Relaxed structures from a DFT study of HF adsorbed on bare α-Al2O3(1-102)

They can include metastable forms and reference structures, such as a clean host or a free molecule. Learned potentials proposed many of the starting structures, and made any amorphous part.

A slab (Al60FHO90), relaxed in r2SCAN+rVV10 with the first 50 atoms held:
152
Lattice="10.7983 0 0 0.6738 11.2722 0 0 0 26" pbc="T T F"
O 1.942 0.214 5
O 6.597 0.615 5
O 8.556 2.468 5
O 2.412 2.869 5
O 4.371 4.723 5
O 9.026 5.123 5
O 10.985 6.977 5
O 4.841 7.378 5
O 6.8 9.231 5
O 0.657 9.632 5
Al 8.32 0.701 5.405
Al 1.066 1.7 5.405
Al 4.136 2.955 5.405
Al 7.68 3.955 5.405
Al 10.749 5.21 5.405
Al 3.495 6.209 5.405
Al 6.565 7.464 5.405
Al 10.109 8.464 5.405
Al 2.38 9.719 5.405
Al 5.924 10.718 5.405
O 10.227 0.906 5.92
O 4.373 1.151 5.92
O 6.042 3.16 5.92
O 10.987 3.405 5.92
O 1.858 5.415 5.92
O 6.802 5.66 5.92
O 8.472 7.669 5.92
O 2.618 7.914 5.92
O 4.287 9.924 5.92
O 9.231 10.169 5.92
Al 2.884 0.315 6.686
Al 6.163 1.457 6.686
Al 9.498 2.569 6.686
Al 1.978 3.712 6.686
Al 5.314 4.824 6.686
Al 8.592 5.966 6.686
Al 1.129 7.078 6.686
Al 4.408 8.221 6.686
Al 7.743 9.333 6.686
Al 11.021 10.475 6.686
O 7.975 1.323 7.135
O 1.775 1.754 7.135
O 3.791 3.577 7.135
O 8.389 4.008 7.135
O 10.404 5.831 7.135
O 4.204 6.263 7.135
O 6.22 8.086 7.135
O 10.818 8.517 7.135
O 2.035 10.34 7.135
O 6.633 10.772 7.135
O 5.491 1.728 8.406
O 10.093 2.151 8.415
O 1.3 3.977 8.413
O 5.912 4.407 8.413
O 7.918 6.237 8.413
O 1.725 6.659 8.412
O 3.731 8.487 8.411
O 8.337 8.918 8.414
O 10.343 10.742 8.413
O 4.15 11.169 8.404
Al 8.597 0.927 8.804
Al 1.106 2.053 8.805
Al 4.407 3.18 8.803
Al 7.722 4.306 8.806
Al 11.026 5.434 8.805
Al 3.534 6.557 8.805
Al 6.836 7.692 8.803
Al 10.149 8.818 8.804
Al 2.654 9.945 8.805
Al 5.953 11.072 8.793
O 7.096 0.1 9.501
O 1.229 0.344 9.492
O 2.912 2.349 9.495
O 7.851 2.599 9.507
O 9.528 4.602 9.499
O 3.663 4.849 9.5
O 5.342 6.859 9.495
O 10.278 7.11 9.498
O 1.153 9.114 9.499
O 6.093 9.368 9.503
Al 3.018 0.645 10.198
Al 6.359 1.767 10.185
Al 9.67 2.895 10.198
Al 2.162 4.012 10.202
Al 5.47 5.152 10.19
Al 8.784 6.28 10.187
Al 1.288 7.406 10.191
Al 4.589 8.534 10.191
Al 7.895 9.666 10.194
Al 11.214 10.786 10.197
O 4.841 0.554 10.543
O 9.456 0.967 10.588
O 0.675 2.785 10.596
O 5.282 3.219 10.583
O 7.283 5.059 10.58
O 1.09 5.476 10.584
O 3.095 7.306 10.58
O 7.701 7.741 10.586
O 9.703 9.564 10.588
O 3.518 9.989 10.578
O 2.394 0.915 11.873
O 6.96 1.321 11.891
O 8.981 3.187 11.861
O 2.789 3.616 11.865
O 4.797 5.453 11.853
O 9.401 5.881 11.858
O 0.621 7.702 11.859
O 5.219 8.127 11.856
O 7.213 9.99 11.876
O 1.019 10.396 11.87
Al 5.367 0.138 12.224
Al 8.792 1.233 12.313
Al 1.322 2.32 12.343
Al 4.582 3.478 12.301
Al 7.893 4.646 12.298
Al 0.422 5.737 12.314
Al 3.685 6.89 12.306
Al 7.01 7.976 12.299
Al 10.324 9.142 12.299
Al 2.874 10.329 12.334
O 6.397 3.828 13.048
O 10.566 1.535 13.092
O 4.784 1.778 13.055
O 0.539 4.039 13.079
O 2.206 6.05 13.077
O 7.153 6.301 13.078
O 8.815 8.305 13.058
O 2.965 8.564 13.074
O 4.664 10.531 13.052
O 9.543 10.809 13.094
Al 6.613 2.075 13.544
Al 9.708 3.244 13.585
Al 2.438 4.238 13.6
Al 5.506 5.501 13.578
Al 9.061 6.497 13.591
Al 1.334 7.765 13.588
Al 4.859 8.755 13.586
Al 7.967 9.947 13.56
Al 0.69 11.003 13.605
Al 3.152 0.966 13.964
O 8.323 2.081 13.985
O 2.208 2.483 14.012
O 4.173 4.323 13.982
O 8.824 4.73 13.988
O 10.779 6.594 13.992
O 4.639 6.988 13.989
O 6.594 8.853 14.003
O 11.228 9.239 13.992
O 2.396 11.087 14.014
O 6.413 0.211 14.154
H 5.647 0.12 14.77
F 4.093 0.655 15.373

A slab (Al60FHO90), relaxed in r2SCAN+rVV10 with the first 50 atoms held:
152
Lattice="10.7983 0 0 0.6738 11.2722 0 0 0 26" pbc="T T F"
O 1.942 0.214 5
O 6.597 0.615 5
O 8.556 2.468 5
O 2.412 2.869 5
O 4.371 4.723 5
O 9.026 5.123 5
O 10.985 6.977 5
O 4.841 7.378 5
O 6.8 9.231 5
O 0.657 9.632 5
Al 8.32 0.701 5.405
Al 1.066 1.7 5.405
Al 4.136 2.955 5.405
Al 7.68 3.955 5.405
Al 10.749 5.21 5.405
Al 3.495 6.209 5.405
Al 6.565 7.464 5.405
Al 10.109 8.464 5.405
Al 2.38 9.719 5.405
Al 5.924 10.718 5.405
O 10.227 0.906 5.92
O 4.373 1.151 5.92
O 6.042 3.16 5.92
O 10.987 3.405 5.92
O 1.858 5.415 5.92
O 6.802 5.66 5.92
O 8.472 7.669 5.92
O 2.618 7.914 5.92
O 4.287 9.924 5.92
O 9.231 10.169 5.92
Al 2.884 0.315 6.686
Al 6.163 1.457 6.686
Al 9.498 2.569 6.686
Al 1.978 3.712 6.686
Al 5.314 4.824 6.686
Al 8.592 5.966 6.686
Al 1.129 7.078 6.686
Al 4.408 8.221 6.686
Al 7.743 9.333 6.686
Al 11.021 10.475 6.686
O 7.975 1.323 7.135
O 1.775 1.754 7.135
O 3.791 3.577 7.135
O 8.389 4.008 7.135
O 10.404 5.831 7.135
O 4.204 6.263 7.135
O 6.22 8.086 7.135
O 10.818 8.517 7.135
O 2.035 10.34 7.135
O 6.633 10.772 7.135
O 5.488 1.726 8.413
O 10.095 2.15 8.413
O 1.301 3.979 8.414
O 5.911 4.407 8.41
O 7.917 6.235 8.413
O 1.72 6.66 8.412
O 3.732 8.485 8.404
O 8.34 8.915 8.415
O 10.347 10.741 8.415
O 4.154 11.175 8.406
Al 8.592 0.923 8.805
Al 1.104 2.055 8.803
Al 4.411 3.186 8.804
Al 7.719 4.309 8.806
Al 11.017 5.438 8.806
Al 3.531 6.563 8.805
Al 6.839 7.691 8.805
Al 10.148 8.815 8.804
Al 2.658 9.938 8.794
Al 5.963 11.068 8.803
O 7.095 0.092 9.501
O 1.237 0.347 9.502
O 2.911 2.351 9.504
O 7.851 2.598 9.499
O 9.524 4.605 9.499
O 3.662 4.854 9.497
O 5.342 6.857 9.49
O 10.274 7.111 9.501
O 1.159 9.116 9.504
O 6.092 9.363 9.494
Al 3.036 0.648 10.184
Al 6.35 1.769 10.187
Al 9.655 2.9 10.188
Al 2.166 4.029 10.192
Al 5.469 5.159 10.193
Al 8.772 6.286 10.199
Al 1.287 7.402 10.196
Al 4.609 8.515 10.195
Al 7.893 9.651 10.201
Al 11.216 10.782 10.197
O 3.53 9.986 10.542
O 4.841 0.546 10.581
O 9.465 0.967 10.586
O 0.665 2.796 10.587
O 5.275 3.228 10.576
O 7.279 5.052 10.583
O 1.083 5.477 10.587
O 3.091 7.309 10.577
O 7.688 7.738 10.596
O 9.712 9.563 10.591
O 6.974 1.373 11.85
O 2.334 0.905 11.891
O 8.995 3.191 11.864
O 2.783 3.618 11.859
O 4.801 5.451 11.862
O 9.394 5.88 11.863
O 0.6 7.704 11.86
O 5.173 8.145 11.869
O 7.217 9.958 11.865
O 1.065 10.396 11.878
Al 2.894 10.195 12.223
Al 5.439 0.108 12.301
Al 8.773 1.245 12.297
Al 1.258 2.386 12.311
Al 4.607 3.518 12.296
Al 7.874 4.641 12.31
Al 0.409 5.745 12.316
Al 3.73 6.957 12.333
Al 6.933 8.018 12.339
Al 10.278 9.111 12.307
O 4.738 1.811 13.045
O 10.589 1.521 13.091
O 6.394 3.799 13.07
O 0.535 4.035 13.085
O 2.204 6.058 13.074
O 7.139 6.303 13.082
O 8.804 8.314 13.088
O 2.914 8.563 13.054
O 4.583 10.612 13.056
O 9.572 10.805 13.063
Al 3.155 1.03 13.544
Al 6.625 1.996 13.576
Al 9.688 3.254 13.598
Al 2.448 4.256 13.586
Al 5.505 5.506 13.598
Al 9.035 6.514 13.589
Al 1.323 7.75 13.589
Al 7.92 10.002 13.599
Al 11.41 10.999 13.56
O 6.379 0.231 13.98
O 8.351 2.072 13.987
O 2.219 2.462 13.984
O 4.167 4.321 13.991
O 8.815 4.738 13.994
O 10.765 6.594 13.991
O 4.628 6.974 14.009
Al 4.797 8.8 13.966
O 6.584 8.851 14.01
O 11.251 9.252 14.006
O 2.378 11.114 14.157
H 2.72 10.425 14.774
F 4.026 9.417 15.374

A slab (Al60FHO90), relaxed in r2SCAN+rVV10 with the first 50 atoms held:
152
Lattice="10.7983 0 0 0.6738 11.2722 0 0 0 26" pbc="T T F"
O 1.942 0.214 5
O 6.597 0.615 5
O 8.556 2.468 5
O 2.412 2.869 5
O 4.371 4.723 5
O 9.026 5.123 5
O 10.985 6.977 5
O 4.841 7.378 5
O 6.8 9.231 5
O 0.657 9.632 5
Al 8.32 0.701 5.405
Al 1.066 1.7 5.405
Al 4.136 2.955 5.405
Al 7.68 3.955 5.405
Al 10.749 5.21 5.405
Al 3.495 6.209 5.405
Al 6.565 7.464 5.405
Al 10.109 8.464 5.405
Al 2.38 9.719 5.405
Al 5.924 10.718 5.405
O 10.227 0.906 5.92
O 4.373 1.151 5.92
O 6.042 3.16 5.92
O 10.987 3.405 5.92
O 1.858 5.415 5.92
O 6.802 5.66 5.92
O 8.472 7.669 5.92
O 2.618 7.914 5.92
O 4.287 9.924 5.92
O 9.231 10.169 5.92
Al 2.884 0.315 6.686
Al 6.163 1.457 6.686
Al 9.498 2.569 6.686
Al 1.978 3.712 6.686
Al 5.314 4.824 6.686
Al 8.592 5.966 6.686
Al 1.129 7.078 6.686
Al 4.408 8.221 6.686
Al 7.743 9.333 6.686
Al 11.021 10.475 6.686
O 7.975 1.323 7.135
O 1.775 1.754 7.135
O 3.791 3.577 7.135
O 8.389 4.008 7.135
O 10.404 5.831 7.135
O 4.204 6.263 7.135
O 6.22 8.086 7.135
O 10.818 8.517 7.135
O 2.035 10.34 7.135
O 6.633 10.772 7.135
O 5.485 1.724 8.413
O 10.09 2.151 8.405
O 1.306 3.983 8.406
O 5.909 4.405 8.415
O 7.914 6.231 8.413
O 1.727 6.661 8.413
O 3.734 8.492 8.413
O 8.339 8.914 8.412
O 10.345 10.741 8.411
O 4.152 11.172 8.415
Al 8.594 0.927 8.805
Al 1.095 2.054 8.793
Al 4.413 3.182 8.804
Al 7.72 4.308 8.805
Al 11.02 5.434 8.803
Al 3.538 6.561 8.806
Al 6.841 7.689 8.805
Al 10.148 8.812 8.805
Al 2.651 9.947 8.803
Al 5.964 11.073 8.804
O 7.093 0.096 9.5
O 1.234 0.35 9.503
O 2.911 2.355 9.502
O 7.843 2.599 9.492
O 9.526 4.603 9.495
O 3.666 4.853 9.507
O 5.344 6.857 9.499
O 10.276 7.103 9.5
O 1.157 9.114 9.495
O 6.093 9.365 9.498
Al 3.036 0.649 10.194
Al 6.356 1.769 10.197
Al 9.632 2.9 10.198
Al 2.174 4.021 10.185
Al 5.485 5.15 10.198
Al 8.775 6.266 10.203
Al 1.285 7.406 10.19
Al 4.6 8.535 10.187
Al 7.901 9.661 10.192
Al 11.202 10.788 10.191
O 0.656 2.808 10.543
O 4.844 0.546 10.588
O 9.458 0.971 10.578
O 5.272 3.221 10.588
O 7.289 5.04 10.596
O 1.097 5.473 10.583
O 3.098 7.314 10.58
O 7.704 7.731 10.584
O 9.709 9.56 10.58
O 3.517 9.995 10.586
O 2.355 0.973 11.876
O 6.959 1.378 11.871
O 9.007 3.169 11.873
O 2.776 3.576 11.891
O 4.796 5.441 11.861
O 9.402 5.871 11.866
O 0.612 7.708 11.853
O 5.216 8.136 11.858
O 7.234 9.956 11.86
O 1.034 10.382 11.856
Al 1.182 2.393 12.225
Al 5.465 0.124 12.299
Al 8.814 1.311 12.334
Al 4.607 3.487 12.313
Al 7.935 4.574 12.343
Al 0.397 5.733 12.301
Al 3.708 6.901 12.298
Al 7.035 7.992 12.315
Al 10.299 9.145 12.307
Al 2.825 10.231 12.299
O 2.212 6.082 13.048
O 10.604 1.513 13.053
O 4.684 1.791 13.094
O 6.381 3.79 13.093
O 0.599 4.033 13.056
O 7.152 6.293 13.08
O 8.819 8.305 13.078
O 2.968 8.556 13.078
O 4.63 10.56 13.058
O 9.579 10.819 13.075
Al 2.428 4.33 13.544
Al 3.109 0.929 13.56
Al 6.63 1.986 13.606
Al 5.523 5.499 13.586
Al 9.051 6.493 13.601
Al 1.321 7.756 13.578
Al 4.876 8.752 13.592
Al 7.947 10.019 13.589
Al 0.674 11.01 13.587
O 6.37 0.221 13.992
O 8.335 2.07 14.014
Al 9.765 3.22 13.965
O 4.138 4.335 13.985
O 8.822 4.738 14.012
O 10.786 6.578 13.983
O 4.639 6.985 13.988
O 6.594 8.848 13.993
O 11.252 9.243 13.989
O 2.41 11.107 14.004
O 2.227 2.466 14.153
H 1.461 2.375 14.768
F 10.707 2.912 15.373

A slab (Al60FHO90), relaxed in r2SCAN+rVV10 with the first 50 atoms held:
152
Lattice="10.7983 0 0 0.6738 11.2722 0 0 0 26" pbc="T T F"
O 1.942 0.214 5
O 6.597 0.615 5
O 8.556 2.468 5
O 2.412 2.869 5
O 4.371 4.723 5
O 9.026 5.123 5
O 10.985 6.977 5
O 4.841 7.378 5
O 6.8 9.231 5
O 0.657 9.632 5
Al 8.32 0.701 5.405
Al 1.066 1.7 5.405
Al 4.136 2.955 5.405
Al 7.68 3.955 5.405
Al 10.749 5.21 5.405
Al 3.495 6.209 5.405
Al 6.565 7.464 5.405
Al 10.109 8.464 5.405
Al 2.38 9.719 5.405
Al 5.924 10.718 5.405
O 10.227 0.906 5.92
O 4.373 1.151 5.92
O 6.042 3.16 5.92
O 10.987 3.405 5.92
O 1.858 5.415 5.92
O 6.802 5.66 5.92
O 8.472 7.669 5.92
O 2.618 7.914 5.92
O 4.287 9.924 5.92
O 9.231 10.169 5.92
Al 2.884 0.315 6.686
Al 6.163 1.457 6.686
Al 9.498 2.569 6.686
Al 1.978 3.712 6.686
Al 5.314 4.824 6.686
Al 8.592 5.966 6.686
Al 1.129 7.078 6.686
Al 4.408 8.221 6.686
Al 7.743 9.333 6.686
Al 11.021 10.475 6.686
O 7.975 1.323 7.135
O 1.775 1.754 7.135
O 3.791 3.577 7.135
O 8.389 4.008 7.135
O 10.404 5.831 7.135
O 4.204 6.263 7.135
O 6.22 8.086 7.135
O 10.818 8.517 7.135
O 2.035 10.34 7.135
O 6.633 10.772 7.135
O 5.487 1.722 8.404
O 10.096 2.151 8.415
O 1.304 3.978 8.415
O 5.91 4.412 8.406
O 7.917 6.234 8.412
O 1.725 6.659 8.413
O 3.73 8.488 8.414
O 8.34 8.916 8.41
O 10.345 10.744 8.413
O 4.149 11.169 8.412
Al 8.594 0.928 8.805
Al 1.105 2.052 8.804
Al 4.414 3.175 8.794
Al 7.718 4.304 8.803
Al 11.021 5.432 8.805
Al 3.533 6.564 8.803
Al 6.84 7.695 8.805
Al 10.149 8.818 8.805
Al 2.648 9.947 8.806
Al 5.96 11.073 8.805
O 7.097 0.093 9.491
O 1.231 0.347 9.501
O 2.914 2.353 9.504
O 7.847 2.6 9.495
O 9.524 4.601 9.501
O 3.666 4.856 9.502
O 5.34 6.86 9.504
O 10.28 7.107 9.499
O 1.155 9.114 9.499
O 6.091 9.363 9.497
Al 3.042 0.639 10.196
Al 6.364 1.752 10.196
Al 9.648 2.887 10.201
Al 2.173 4.019 10.197
Al 5.465 5.157 10.184
Al 8.779 6.278 10.187
Al 1.286 7.409 10.188
Al 4.595 8.537 10.192
Al 7.898 9.668 10.193
Al 11.201 10.795 10.199
O 5.285 3.224 10.542
O 4.847 0.546 10.577
O 9.444 0.975 10.596
O 0.669 2.8 10.591
O 7.27 5.056 10.581
O 1.096 5.476 10.586
O 3.094 7.305 10.587
O 7.704 7.737 10.576
O 9.708 9.561 10.583
O 3.512 9.986 10.587
O 2.355 0.94 11.86
O 6.929 1.382 11.87
O 8.973 3.195 11.865
O 2.819 3.633 11.878
O 4.763 5.415 11.89
O 9.403 5.882 11.85
O 0.625 7.7 11.864
O 5.212 8.126 11.859
O 7.23 9.96 11.863
O 1.024 10.389 11.863
Al 4.648 3.433 12.224
Al 5.485 0.193 12.333
Al 8.689 1.254 12.339
Al 1.234 2.348 12.307
Al 7.869 4.617 12.3
Al 0.403 5.754 12.296
Al 3.687 6.895 12.311
Al 7.036 8.028 12.296
Al 10.303 9.15 12.31
Al 2.839 10.254 12.316
O 7.167 6.321 13.045
O 10.559 1.551 13.088
O 4.669 1.8 13.053
O 6.339 3.849 13.055
O 0.528 4.042 13.063
O 2.22 6.03 13.091
O 8.823 8.309 13.07
O 2.964 8.543 13.086
O 4.633 10.567 13.074
O 9.568 10.812 13.082
Al 5.584 5.54 13.543
Al 3.078 0.987 13.589
Al 9.675 3.239 13.599
Al 2.366 4.236 13.559
Al 9.054 6.506 13.576
Al 1.319 7.763 13.598
Al 4.877 8.765 13.587
Al 7.934 10.015 13.598
Al 0.666 11.023 13.589
O 6.383 0.211 14.01
Al 6.553 2.037 13.964
O 8.339 2.088 14.011
O 2.207 2.489 14.006
O 8.808 4.741 13.981
O 10.78 6.581 13.987
O 4.648 6.971 13.985
O 6.596 8.83 13.992
O 11.244 9.247 13.995
O 2.395 11.103 13.991
O 4.133 4.349 14.154
H 4.477 3.662 14.773
F 5.777 2.656 15.371

A slab (Al60FHO90), relaxed in r2SCAN+rVV10 with the first 50 atoms held:
152
Lattice="10.7983 0 0 0.6738 11.2722 0 0 0 26" pbc="T T F"
O 1.942 0.214 5
O 6.597 0.615 5
O 8.556 2.468 5
O 2.412 2.869 5
O 4.371 4.723 5
O 9.026 5.123 5
O 10.985 6.977 5
O 4.841 7.378 5
O 6.8 9.231 5
O 0.657 9.632 5
Al 8.32 0.701 5.405
Al 1.066 1.7 5.405
Al 4.136 2.955 5.405
Al 7.68 3.955 5.405
Al 10.749 5.21 5.405
Al 3.495 6.209 5.405
Al 6.565 7.464 5.405
Al 10.109 8.464 5.405
Al 2.38 9.719 5.405
Al 5.924 10.718 5.405
O 10.227 0.906 5.92
O 4.373 1.151 5.92
O 6.042 3.16 5.92
O 10.987 3.405 5.92
O 1.858 5.415 5.92
O 6.802 5.66 5.92
O 8.472 7.669 5.92
O 2.618 7.914 5.92
O 4.287 9.924 5.92
O 9.231 10.169 5.92
Al 2.884 0.315 6.686
Al 6.163 1.457 6.686
Al 9.498 2.569 6.686
Al 1.978 3.712 6.686
Al 5.314 4.824 6.686
Al 8.592 5.966 6.686
Al 1.129 7.078 6.686
Al 4.408 8.221 6.686
Al 7.743 9.333 6.686
Al 11.021 10.475 6.686
O 7.975 1.323 7.135
O 1.775 1.754 7.135
O 3.791 3.577 7.135
O 8.389 4.008 7.135
O 10.404 5.831 7.135
O 4.204 6.263 7.135
O 6.22 8.086 7.135
O 10.818 8.517 7.135
O 2.035 10.34 7.135
O 6.633 10.772 7.135
O 5.488 1.726 8.413
O 10.09 2.153 8.41
O 1.3 3.98 8.412
O 5.914 4.406 8.413
O 7.917 6.232 8.415
O 1.725 6.662 8.41
O 3.732 8.488 8.411
O 8.338 8.916 8.412
O 10.343 10.74 8.411
O 4.154 11.17 8.411
Al 8.6 0.933 8.802
Al 1.096 2.055 8.803
Al 4.407 3.183 8.805
Al 7.724 4.306 8.807
Al 11.02 5.436 8.806
Al 3.534 6.558 8.804
Al 6.839 7.689 8.803
Al 10.147 8.812 8.803
Al 2.653 9.944 8.802
Al 5.963 11.072 8.802
O 7.098 0.1 9.501
O 1.231 0.344 9.492
O 2.908 2.351 9.495
O 7.852 2.601 9.509
O 9.526 4.6 9.509
O 3.666 4.853 9.495
O 5.344 6.858 9.496
O 10.273 7.108 9.498
O 1.155 9.113 9.496
O 6.092 9.366 9.497
Al 3.031 0.647 10.188
Al 6.356 1.769 10.193
Al 9.647 2.906 10.226
Al 2.164 4.024 10.19
Al 5.483 5.152 10.19
Al 8.776 6.273 10.2
Al 1.285 7.405 10.19
Al 4.595 8.53 10.188
Al 7.899 9.661 10.187
Al 11.211 10.78 10.185
O 4.849 0.544 10.58
O 9.464 0.967 10.569
O 0.657 2.799 10.586
O 5.275 3.223 10.58
O 7.29 5.041 10.594
O 1.089 5.484 10.576
O 3.095 7.306 10.58
O 7.7 7.735 10.582
O 9.705 9.566 10.588
O 3.515 9.987 10.579
O 2.782 3.639 11.849
O 2.352 0.938 11.852
O 6.987 1.378 11.873
O 8.98 3.14 11.938
O 4.804 5.45 11.854
O 9.402 5.876 11.861
O 0.615 7.709 11.857
O 5.211 8.139 11.857
O 7.226 9.964 11.855
O 1.017 10.389 11.859
Al 5.424 0.095 12.286
Al 8.829 1.27 12.274
Al 1.228 2.383 12.319
Al 4.571 3.517 12.286
Al 7.92 4.599 12.336
Al 0.412 5.749 12.305
Al 3.687 6.887 12.308
Al 7.02 7.993 12.307
Al 10.305 9.146 12.31
Al 2.833 10.251 12.301
O 4.698 1.789 13.042
O 10.537 1.521 13.086
O 6.389 3.785 13.074
O 0.56 4.064 13.056
O 2.204 6.063 13.074
O 7.142 6.303 13.069
O 8.81 8.32 13.07
O 2.96 8.554 13.072
O 4.626 10.56 13.064
O 9.556 10.847 13.107
Al 6.5 1.995 13.534
Al 3.06 0.992 13.577
Al 2.428 4.248 13.593
Al 5.516 5.505 13.585
Al 9.045 6.507 13.591
Al 1.322 7.756 13.591
Al 4.859 8.755 13.588
Al 7.928 10.014 13.579
Al 0.692 11.015 13.596
Al 9.858 3.326 13.917
O 6.374 0.237 14
O 2.207 2.477 13.966
O 4.162 4.333 13.98
O 8.795 4.755 13.993
O 10.77 6.596 13.986
O 4.633 6.989 13.988
O 6.583 8.853 13.989
O 11.238 9.248 13.989
O 2.412 11.085 13.988
O 8.239 2.102 14.125
H 8.435 1.555 14.893
F 10.348 2.921 15.474
